Relaxed crystal structures

SnNb2SeS4 (P-1), relaxed in r2SCAN+rVV10:
{"group": "P-1", "cell": {"a": 5.826, "b": 6.616, "c": 18.049, "alpha": 87.95, "beta": 88.07, "gamma": 89.97}, "sites": [["Sn", "2i", 0.2443, 0.4407, 0.0754], ["Sn", "2i", 0.2489, 0.9747, 0.9119], ["Nb", "2i", 0.2385, 0.1127, 0.6665], ["Nb", "2i", 0.2386, 0.6039, 0.6674], ["Nb", "2i", 0.2646, 0.1404, 0.3333], ["Nb", "2i", 0.2661, 0.6413, 0.3334], ["Se", "2i", 0.2422, 0.0315, 0.0643], ["Se", "2i", 0.2596, 0.5381, 0.9261], ["S", "2i", 0.0562, 0.3483, 0.7541], ["S", "2i", 0.0626, 0.8493, 0.7533], ["S", "2i", 0.0746, 0.3676, 0.5809], ["S", "2i", 0.0798, 0.8661, 0.5819], ["S", "2i", 0.4221, 0.3817, 0.419], ["S", "2i", 0.4219, 0.8829, 0.4196], ["S", "2i", 0.4372, 0.3982, 0.2461], ["S", "2i", 0.4407, 0.899, 0.2464]]}

SnTa2SeS4 (P-1), relaxed in r2SCAN+rVV10:
{"group": "P-1", "cell": {"a": 5.798, "b": 6.585, "c": 18.21, "alpha": 86.82, "beta": 88.21, "gamma": 89.97}, "sites": [["Sn", "2i", 0.2436, 0.4385, 0.0739], ["Sn", "2i", 0.2514, 0.9846, 0.9126], ["Ta", "2i", 0.2368, 0.0996, 0.6668], ["Ta", "2i", 0.2369, 0.5984, 0.6677], ["Ta", "2i", 0.2643, 0.15, 0.3332], ["Ta", "2i", 0.2638, 0.6508, 0.3331], ["Se", "2i", 0.244, 0.027, 0.0633], ["Se", "2i", 0.2588, 0.541, 0.9259], ["S", "2i", 0.0591, 0.3345, 0.7536], ["S", "2i", 0.0596, 0.8357, 0.7535], ["S", "2i", 0.0768, 0.3629, 0.5817], ["S", "2i", 0.0768, 0.8616, 0.582], ["S", "2i", 0.4242, 0.3874, 0.4179], ["S", "2i", 0.4239, 0.8873, 0.4184], ["S", "2i", 0.4382, 0.4131, 0.2471], ["S", "2i", 0.4408, 0.9132, 0.2474]]}

BiSnNb2S4 (P3m1), relaxed in r2SCAN+rVV10:
{"group": "P3m1", "cell": {"a": 3.35, "c": 17.67}, "sites": [["Sn", "1b", "1/3", "2/3", 0.0795], ["S", "1b", "1/3", "2/3", 0.2311], ["Nb", "1a", 0, 0, 0.3192], ["S", "1b", "1/3", "2/3", 0.4056], ["S", "1c", "2/3", "1/3", 0.5685], ["Nb", "1a", 0, 0, 0.6555], ["S", "1c", "2/3", "1/3", 0.7429], ["Bi", "1c", "2/3", "1/3", 0.9056]]}

NbS2 (P63/mmc), no spin, relaxed in r2SCAN+rVV10:
{"group": "P6_3/mmc", "cell": {"a": 3.338, "c": 12.042}, "sites": [["Nb", "2b", 0, 0, 0.25], ["S", "4f", "1/3", "2/3", 0.121]]}

InSnNb2S4 (P3m1), relaxed in r2SCAN+rVV10:
{"group": "P3m1", "cell": {"a": 3.342, "c": 17.231}, "sites": [["Sn", "1b", "1/3", "2/3", 0.0813], ["S", "1b", "1/3", "2/3", 0.234], ["Nb", "1a", 0, 0, 0.3245], ["S", "1b", "1/3", "2/3", 0.4131], ["S", "1c", "2/3", "1/3", 0.5777], ["Nb", "1a", 0, 0, 0.6665], ["S", "1c", "2/3", "1/3", 0.7569], ["In", "1c", "2/3", "1/3", 0.9111]]}

BiSnNb2S4 (R-3m), relaxed in r2SCAN+rVV10:
{"group": "R-3m", "cell": {"a": 3.36, "c": 104.747}, "sites": [["Sn", "6c", 0, 0, 0.015], ["S", "6c", 0, 0, 0.0406], ["Nb", "6c", 0, 0, 0.278], ["S", "6c", 0, 0, 0.07], ["Bi", "6c", 0, 0, 0.0972], ["S", "6c", 0, 0, 0.1238], ["Nb", "6c", 0, 0, 0.4719], ["S", "6c", 0, 0, 0.153]]}

BiSnNb2S4 (P-3m1), no spin, relaxed in r2SCAN+rVV10:
{"group": "P-3m1", "cell": {"a": 3.352, "c": 34.561}, "sites": [["Sn", "2c", 0, 0, 0.0456], ["S", "2c", 0, 0, 0.123], ["Nb", "2d", "2/3", "1/3", 0.1676], ["S", "2c", 0, 0, 0.2127], ["Bi", "2d", "1/3", "2/3", 0.2921], ["S", "2d", "1/3", "2/3", 0.3699], ["Nb", "2c", 0, 0, 0.4149], ["S", "2d", "1/3", "2/3", 0.459]]}

BiSnNb2S4 (P21/c), relaxed in r2SCAN+rVV10:
{"group": "P2_1/c", "cell": {"a": 35.287, "b": 3.335, "c": 5.836, "beta": 90.86}, "sites": [["S", "4e", 0.041, -0.0002, 0.6688], ["Nb", "4e", 0.0845, 0.0001, 0.0048], ["S", "4e", 0.1287, -0.0009, 0.6758], ["Bi", "4e", 0.2126, 0.9317, 0.3036], ["Sn", "4e", 0.2982, 0.1479, 0.3131], ["S", "4e", 0.3719, -0.0003, 0.3219], ["Nb", "4e", 0.416, 0.0009, -0.0062], ["S", "4e", 0.4592, -0.0006, 0.3304]]}

PbSnNb2S4 (P3m1), relaxed in r2SCAN:
{"group": "P3m1", "cell": {"a": 3.372, "c": 17.747}, "sites": [["Sn", "1b", "1/3", "2/3", 0.08], ["S", "1b", "1/3", "2/3", 0.2279], ["Nb", "1a", 0, 0, 0.3151], ["S", "1b", "1/3", "2/3", 0.4009], ["S", "1c", "2/3", "1/3", 0.5719], ["Nb", "1a", 0, 0, 0.658], ["S", "1c", "2/3", "1/3", 0.7449], ["Pb", "1c", "2/3", "1/3", 0.9011]]}

InSnNb2S4 (P3m1), relaxed in r2SCAN:
{"group": "P3m1", "cell": {"a": 3.359, "c": 17.493}, "sites": [["Sn", "1b", "1/3", "2/3", 0.0813], ["S", "1b", "1/3", "2/3", 0.2321], ["Nb", "1a", 0, 0, 0.321], ["S", "1b", "1/3", "2/3", 0.4079], ["S", "1c", "2/3", "1/3", 0.5808], ["Nb", "1a", 0, 0, 0.6678], ["S", "1c", "2/3", "1/3", 0.7567], ["In", "1c", "2/3", "1/3", 0.9097]]}

PbSnNb2S4 (P3m1), relaxed in r2SCAN:
{"group": "P3m1", "cell": {"a": 3.369, "c": 35.424}, "sites": [["S", "1c", "2/3", "1/3", 0.0429], ["Nb", "1a", 0, 0, 0.0861], ["S", "1c", "2/3", "1/3", 0.1296], ["Pb", "1c", "2/3", "1/3", 0.208], ["Sn", "1b", "1/3", "2/3", 0.297], ["S", "1b", "1/3", "2/3", 0.3722], ["Nb", "1a", 0, 0, 0.4155], ["S", "1b", "1/3", "2/3", 0.459], ["Sn", "1b", "1/3", "2/3", 0.5398], ["S", "1b", "1/3", "2/3", 0.6177], ["Nb", "1c", "2/3", "1/3", 0.6613], ["S", "1b", "1/3", "2/3", 0.7049], ["Pb", "1b", "1/3", "2/3", 0.7879], ["S", "1b", "1/3", "2/3", 0.8699], ["Nb", "1a", 0, 0, 0.9138], ["S", "1b", "1/3", "2/3", 0.9567]]}

PbSnNb2S4 (P3m1), no spin, relaxed in r2SCAN+rVV10:
{"group": "P3m1", "cell": {"a": 3.353, "c": 35.072}, "sites": [["S", "1c", "2/3", "1/3", 0.041], ["Nb", "1a", 0, 0, 0.0847], ["S", "1c", "2/3", "1/3", 0.1288], ["Pb", "1c", "2/3", "1/3", 0.2075], ["Sn", "1b", "1/3", "2/3", 0.2958], ["S", "1b", "1/3", "2/3", 0.3713], ["Nb", "1a", 0, 0, 0.4152], ["S", "1b", "1/3", "2/3", 0.4593], ["Sn", "1b", "1/3", "2/3", 0.54], ["S", "1b", "1/3", "2/3", 0.6184], ["Nb", "1c", "2/3", "1/3", 0.6625], ["S", "1b", "1/3", "2/3", 0.7066], ["Pb", "1b", "1/3", "2/3", 0.7898], ["S", "1b", "1/3", "2/3", 0.8719], ["Nb", "1a", 0, 0, 0.9163], ["S", "1b", "1/3", "2/3", 0.9598]]}

PbSnNb2S4 (P3m1), relaxed in r2SCAN+rVV10:
{"group": "P3m1", "cell": {"a": 3.353, "c": 35.072}, "sites": [["S", "1c", "2/3", "1/3", 0.041], ["Nb", "1a", 0, 0, 0.0847], ["S", "1c", "2/3", "1/3", 0.1288], ["Pb", "1c", "2/3", "1/3", 0.2075], ["Sn", "1b", "1/3", "2/3", 0.2958], ["S", "1b", "1/3", "2/3", 0.3713], ["Nb", "1a", 0, 0, 0.4152], ["S", "1b", "1/3", "2/3", 0.4593], ["Sn", "1b", "1/3", "2/3", 0.54], ["S", "1b", "1/3", "2/3", 0.6184], ["Nb", "1c", "2/3", "1/3", 0.6625], ["S", "1b", "1/3", "2/3", 0.7066], ["Pb", "1b", "1/3", "2/3", 0.7898], ["S", "1b", "1/3", "2/3", 0.8719], ["Nb", "1a", 0, 0, 0.9163], ["S", "1b", "1/3", "2/3", 0.9598]]}

PbSnNb2S4 (P-3m1), relaxed in r2SCAN+rVV10:
{"group": "P-3m1", "cell": {"a": 3.346, "c": 17.559}, "sites": [["Sn", "1a", 0, 0, 0], ["Pb", "1b", 0, 0, 0.5], ["S", "2c", 0, 0, 0.1581], ["Nb", "2d", "1/3", "2/3", 0.2463], ["S", "2c", 0, 0, 0.3345]]}

PbSnNb2S4 (R-3m), relaxed in r2SCAN+rVV10:
{"group": "R-3m", "cell": {"a": 3.346, "c": 51.37}, "sites": [["Sn", "3a", 0, 0, 0], ["Pb", "3b", 0, 0, 0.5], ["S", "6c", 0, 0, 0.0543], ["Nb", "6c", 0, 0, 0.4177], ["S", "6c", 0, 0, 0.1147]]}
